Relaxed structures: Im-3m Ta(110) on R-3c Ga2O3(01-12)

10 cells of Ta(110) on 3 of Ga2O3(01-12), with [3-31] along [20-2-1]; the film is strained by +4.9% and −1.1% in the plane and −1.8% along its normal. The learned potential PET-MAD placed the film on the substrate, for up to three pairs of terminations. DFT then relaxed up to 6 Å on each side of the interface, with the rest of the substrate held and the rest of the film rigid, and the same atoms of each slab alone.

The interface (Ga60O90Ta50), relaxed in r2SCAN+rVV10:
200
Lattice="4.9855 5.3197 0 -9.971 5.3197 0 0 0 40.96" pbc="T T F"
O -4.252 3.525 6.515
O 0.734 3.525 6.515
O -8.208 6.185 6.514
O -3.223 6.185 6.514
O 1.763 6.185 6.514
O -4.252 8.844 6.515
Ga -2.666 2.64 6.939
Ga 2.32 2.64 6.939
Ga -9.793 5.299 6.939
Ga -4.808 5.299 6.939
Ga 0.178 5.299 6.939
Ga -2.666 7.96 6.939
O -0.957 1.434 7.503
O -6.517 4.095 7.503
O -1.532 4.095 7.503
O 3.454 4.095 7.503
O -5.942 6.754 7.503
O -0.957 6.754 7.503
Ga -5.028 2.933 8.315
Ga -0.043 2.933 8.315
Ga -7.432 5.594 8.315
Ga -2.447 5.594 8.315
Ga 2.539 5.594 8.315
Ga -5.028 8.253 8.315
O -3.272 2.186 8.746
O 1.713 2.186 8.746
O -4.201 4.846 8.745
O 0.785 4.846 8.745
O -3.272 7.506 8.746
O -4.201 10.166 8.745
O -5.751 3.087 10.099
O -0.766 3.087 10.099
O -6.71 5.749 10.1
O -1.725 5.749 10.1
O 3.261 5.749 10.1
O -5.751 8.406 10.099
Ga -2.495 2.326 10.471
Ga -4.983 4.985 10.469
Ga 0.003 4.985 10.469
Ga -7.48 7.646 10.471
Ga -2.495 7.646 10.471
Ga -4.983 10.305 10.469
O 0.98 1.133 11.228
O -3.473 3.793 11.228
O 1.513 3.793 11.228
O -4.005 6.453 11.228
O 0.98 6.453 11.228
O -3.473 9.113 11.228
Ga 0 2.605 11.992
Ga -7.478 5.265 11.992
Ga -2.493 5.265 11.992
Ga 2.493 5.265 11.992
Ga -4.986 7.925 11.992
Ga 0 7.925 11.992
O -1.736 1.842 12.33
O -5.742 4.502 12.33
O -0.756 4.502 12.33
O -6.722 7.162 12.33
O -1.736 7.162 12.33
O -5.742 9.822 12.33
O -4.229 2.76 13.757
O 0.756 2.76 13.757
O -8.235 5.42 13.757
O -3.249 5.42 13.757
O 1.736 5.42 13.757
O -4.229 8.08 13.757
Ga -2.493 1.997 14.095
Ga -4.986 4.657 14.095
Ga 0 4.657 14.095
Ga -7.478 7.317 14.095
Ga -2.493 7.317 14.095
Ga -4.986 9.977 14.095
O -0.98 0.809 14.859
O -6.498 3.469 14.859
O -1.513 3.469 14.859
O -5.966 6.129 14.859
O -0.98 6.129 14.859
O -6.498 8.789 14.859
Ga 0 2.281 15.623
Ga -7.478 4.941 15.623
Ga -2.493 4.941 15.623
Ga 2.493 4.941 15.623
Ga -4.985 7.601 15.623
Ga 0 7.601 15.623
O -4.229 4.178 15.961
O 0.756 4.178 15.961
O -8.235 6.838 15.961
O -3.249 6.838 15.961
O 1.736 6.838 15.961
O -4.229 9.498 15.961
O -0.756 2.437 17.388
O -6.722 5.097 17.388
O -1.736 5.097 17.388
O 3.249 5.097 17.388
O -5.742 7.756 17.388
O -0.756 7.756 17.388
Ga -2.493 1.674 17.726
Ga -4.986 4.333 17.726
Ga 0 4.333 17.726
Ga -7.478 6.993 17.726
Ga -2.493 6.993 17.726
Ga -4.986 9.653 17.726
O -4.009 5.813 18.444
O -3.466 3.131 18.52
O 1.512 3.133 18.502
O -8.986 5.792 18.542
O 0.972 5.813 18.503
O -3.463 8.494 18.469
Ga 2.467 4.622 19.242
Ga -4.968 7.256 19.215
Ga 0.012 1.951 19.272
Ga -7.45 4.585 19.301
Ga -2.496 4.628 19.254
Ga -0.029 7.282 19.312
O -5.785 9.175 19.549
O -1.705 1.172 19.579
O -0.75 3.83 19.557
O -5.711 3.851 19.611
O -6.718 6.502 19.561
O -1.753 6.501 19.594
O -4.217 7.552 20.916
O -3.29 4.84 20.962
O 1.727 4.823 21.024
O 0.807 2.178 21.114
O 0.766 7.398 21.135
Ga 0.05 4.024 21.248
O -8.256 4.82 21.176
Ga -4.98 9.296 21.232
Ga 2.467 6.591 21.281
Ga -7.438 6.712 21.277
Ga -4.856 3.962 21.429
Ga -2.675 6.615 21.381
O -1.575 2.736 22.013
O -6.006 5.458 22.014
O -1.5 8.05 21.951
O -1.031 5.313 22.09
O 4.06 5.411 22.168
O -6.38 8.068 22.15
Ga -7.207 4.172 22.962
Ga -0.39 6.839 23.012
Ga -0.293 1.692 23.129
Ga -2.225 4.084 23.22
Ga -5.288 6.67 23.307
O -4.177 3.936 23.401
O -3.351 6.597 23.372
Ga 3.257 4.101 23.459
O -2.95 1.682 24.232
O -8.362 6.13 24.201
O -4.554 8.91 24.161
O 0.849 4.46 24.255
Ta -3.73 5.288 25.216
Ta -2.857 7.997 25.212
Ta -4.582 2.597 25.264
Ta 1.227 2.628 25.252
Ta -0.674 5.242 25.39
Ta -6.811 5.37 25.398
Ta -1.608 2.622 25.515
Ta 2.279 5.383 25.499
Ta -4.787 10.525 25.489
Ta -5.822 7.94 25.608
Ta -5.715 3.938 27.621
Ta -1.745 6.635 27.611
Ta -0.731 1.288 27.742
Ta -2.74 4.003 27.663
Ta 0.245 3.973 27.704
Ta -7.729 6.59 27.716
Ta -4.71 6.562 27.678
Ta 1.231 6.655 27.71
Ta -3.718 9.232 27.678
Ta 3.224 3.969 27.761
Ta -4.735 2.619 29.953
Ta -1.743 2.619 29.953
Ta 1.248 2.619 29.953
Ta -9.72 5.278 29.953
Ta -6.729 5.278 29.953
Ta -3.738 5.278 29.953
Ta -0.746 5.278 29.953
Ta 2.245 5.278 29.953
Ta -5.732 7.938 29.953
Ta -2.74 7.938 29.953
Ta -0.741 1.292 32.281
Ta -5.727 3.952 32.281
Ta -2.735 3.952 32.281
Ta 0.256 3.952 32.281
Ta 3.247 3.952 32.281
Ta -7.721 6.612 32.281
Ta -4.73 6.612 32.281
Ta -1.738 6.612 32.281
Ta 1.253 6.612 32.281
Ta -3.733 9.271 32.281
Ta -4.723 2.624 34.443
Ta -1.732 2.624 34.443
Ta 1.259 2.624 34.443
Ta -9.709 5.284 34.443
Ta -6.718 5.284 34.443
Ta -3.726 5.284 34.443
Ta -0.735 5.284 34.443
Ta 2.256 5.284 34.443
Ta -5.72 7.944 34.443
Ta -2.729 7.944 34.443

The strained slab of Im-3m Ta(110) alone (Ta50), relaxed in r2SCAN+rVV10:
50
Lattice="4.9855 5.3197 0 -9.971 5.3197 0 0 0 22.4" pbc="T T F"
Ta -4.724 2.617 6.734
Ta -1.732 2.618 6.734
Ta 1.259 2.617 6.734
Ta -9.71 5.277 6.734
Ta -6.719 5.278 6.734
Ta -3.727 5.277 6.734
Ta -0.736 5.278 6.734
Ta 2.256 5.278 6.734
Ta -5.721 7.937 6.734
Ta -2.73 7.937 6.734
Ta -0.736 1.287 8.922
Ta -5.721 3.947 8.922
Ta -2.73 3.947 8.922
Ta 0.262 3.947 8.922
Ta 3.253 3.947 8.922
Ta -7.715 6.607 8.922
Ta -4.724 6.607 8.922
Ta -1.733 6.607 8.922
Ta 1.259 6.607 8.922
Ta -3.727 9.267 8.922
Ta -4.723 2.618 11.2
Ta -1.732 2.618 11.2
Ta 1.26 2.618 11.2
Ta -9.708 5.278 11.2
Ta -6.717 5.278 11.2
Ta -3.726 5.278 11.2
Ta -0.735 5.278 11.2
Ta 2.257 5.278 11.2
Ta -5.72 7.938 11.2
Ta -2.729 7.938 11.2
Ta -0.729 1.291 13.527
Ta -5.715 3.951 13.527
Ta -2.724 3.951 13.527
Ta 0.268 3.951 13.527
Ta 3.259 3.951 13.527
Ta -7.709 6.611 13.527
Ta -4.718 6.611 13.527
Ta -1.727 6.611 13.527
Ta 1.265 6.611 13.527
Ta -3.721 9.271 13.527
Ta -4.712 2.624 15.689
Ta -1.72 2.624 15.689
Ta 1.271 2.624 15.689
Ta -9.697 5.284 15.689
Ta -6.706 5.284 15.689
Ta -3.714 5.284 15.689
Ta -0.723 5.284 15.689
Ta 2.268 5.284 15.689
Ta -5.709 7.943 15.689
Ta -2.717 7.943 15.689
